Relaxed structures: Zr5GaSn2

Films of Zr5GaSn2 were cut with (100) or (101) faces. Each has the bulk's composition, and bare surfaces. Indices refer to the conventional cell of the ordered crystal (I4/mcm). The in-plane lattice was held at the bulk's, and all atoms relaxed.

The (100) surface of Zr5GaSn2 (I4/mcm), 11.1 Å film, relaxed in r2SCAN:
32
Lattice="11.1927 0 0 0 5.5218 0 0 0 23.2975" pbc="T T F"
Zr 6.27 0 6.736
Zr 4.923 2.761 6.736
Sn 9.122 0 6.988
Sn 2.071 2.761 6.988
Zr 3.293 0 7.879
Zr 7.899 2.761 7.879
Zr 0 1.38 8.637
Zr 0 4.141 8.637
Ga 5.596 1.38 9.059
Ga 5.596 4.141 9.059
Zr 7.963 0 9.8
Zr 3.23 2.761 9.8
Sn 1.803 0 10.55
Sn 9.389 2.761 10.55
Zr 4.708 0 11.369
Zr 6.485 2.761 11.369
Zr 10.304 0 11.928
Zr 0.889 2.761 11.928
Sn 7.4 0 12.748
Sn 3.793 2.761 12.748
Zr 2.366 0 13.498
Zr 8.826 2.761 13.498
Ga 0 1.38 14.239
Ga 0 4.141 14.239
Zr 5.596 1.38 14.661
Zr 5.596 4.141 14.661
Zr 8.89 0 15.419
Zr 2.303 2.761 15.419
Sn 3.526 0 16.31
Sn 7.667 2.761 16.31
Zr 0.673 0 16.562
Zr 10.519 2.761 16.562

The (100) surface of Zr5GaSn2 (I4/mcm), 11.1 Å film, relaxed in PBEsol:
32
Lattice="11.1089 -0.0005 0 -0.0002 5.4262 0 0 0 23.2975" pbc="T T F"
Zr 6.216 0 6.782
Zr 4.893 2.713 6.782
Sn 9.052 0 7.016
Sn 2.057 2.713 7.016
Zr 3.265 0 7.924
Zr 7.844 2.713 7.924
Zr 0 1.357 8.662
Zr 0 4.07 8.661
Ga 5.554 1.356 9.093
Ga 5.554 4.069 9.093
Zr 7.908 0 9.811
Zr 3.2 2.713 9.811
Sn 1.79 0 10.563
Sn 9.319 2.713 10.563
Zr 4.671 0 11.384
Zr 6.438 2.713 11.384
Zr 10.225 0 11.914
Zr 0.884 2.713 11.914
Sn 7.345 0 12.735
Sn 3.764 2.713 12.735
Zr 2.354 0 13.486
Zr 8.755 2.713 13.486
Ga 0 1.357 14.204
Ga 0 4.07 14.204
Zr 5.554 1.356 14.636
Zr 5.554 4.069 14.636
Zr 8.82 0 15.373
Zr 2.289 2.713 15.373
Sn 3.498 0 16.282
Sn 7.611 2.713 16.282
Zr 0.661 0 16.516
Zr 10.448 2.713 16.516

The (101) surface of Zr5GaSn2 (I4/mcm), 12.2 Å film, relaxed in r2SCAN:
40
Lattice="8.3821 -0.008 0 -0.9013 8.3335 0 0 0 24.4479" pbc="T T F"
Zr 1.25 2.134 6.689
Sn 5.282 5.219 6.903
Zr 2.393 5.15 7.2
Ga 7.096 1.225 7.305
Zr 7.583 7.048 7.285
Zr 4.461 2.403 7.527
Sn 1.962 8.227 7.626
Zr 7.659 3.937 8.19
Zr 4.675 7.634 8.748
Sn 1.981 3.313 9.395
Zr 0.423 0.783 9.587
Zr 1.479 6.18 9.684
Ga 6.165 1.981 9.762
Zr 4.695 4.459 9.926
Sn 6.951 6.324 10.229
Zr 3.556 1.128 10.598
Zr 7.862 3.662 11.378
Sn 3.523 6.831 11.754
Zr 6.74 0.344 12.04
Ga 5.242 2.792 12.224
Zr 0.62 6.984 12.224
Zr 2.649 4.02 12.409
Sn 1.059 1.522 12.695
Zr 5.828 5.49 13.071
Zr 3.767 0.938 13.851
Sn 0.19 4.875 14.22
Zr 6.958 2.426 14.523
Ga 4.337 3.623 14.687
Zr -0.272 7.753 14.765
Zr 2.856 6.119 14.862
Sn 5.206 7.938 15.054
Zr 1.735 2.752 15.701
Zr 6.123 5.317 16.259
Sn 2.613 0.117 16.823
Zr 4.938 1.974 16.922
Ga 3.487 4.469 17.144
Zr 7.89 0.21 17.249
Zr 0.843 5.581 17.164
Sn 7.651 3.091 17.545
Zr 4.112 7.086 17.76

The (101) surface of Zr5GaSn2 (I4/mcm), 12.2 Å film, relaxed in PBEsol:
40
Lattice="8.3108 -0.0001 0 -0.8858 8.2632 0 0 0 24.4479" pbc="T T F"
Zr 1.238 2.153 6.801
Sn 5.22 5.194 6.982
Zr 2.349 5.144 7.279
Ga 7.005 1.236 7.363
Zr 7.522 7.002 7.371
Zr 4.386 2.408 7.605
Sn 1.947 8.167 7.676
Zr 7.578 3.923 8.26
Zr 4.622 7.584 8.8
Sn 1.956 3.304 9.457
Zr 0.408 0.788 9.611
Zr 1.462 6.147 9.722
Ga 6.1 1.973 9.795
Zr 4.649 4.431 9.967
Sn 6.882 6.285 10.265
Zr 3.52 1.122 10.616
Zr 7.787 3.639 11.391
Sn 3.507 6.785 11.764
Zr 6.692 0.352 12.04
Ga 5.195 2.768 12.225
Zr 0.628 6.934 12.224
Zr 2.633 3.999 12.409
Sn 1.058 1.518 12.685
Zr 5.785 5.438 13.058
Zr 3.736 0.927 13.833
Sn 0.202 4.82 14.184
Zr 6.907 2.403 14.482
Ga 4.308 3.583 14.654
Zr -0.244 7.68 14.727
Zr 2.851 6.061 14.838
Sn 5.187 7.868 14.991
Zr 1.733 2.711 15.649
Zr 6.09 5.26 16.189
Sn 2.599 0.114 16.773
Zr 4.923 1.925 16.844
Ga 3.478 4.404 17.086
Zr 0.846 5.533 17.077
Zr 7.861 0.191 17.17
Sn 7.604 3.051 17.468
Zr 4.12 7.031 17.648
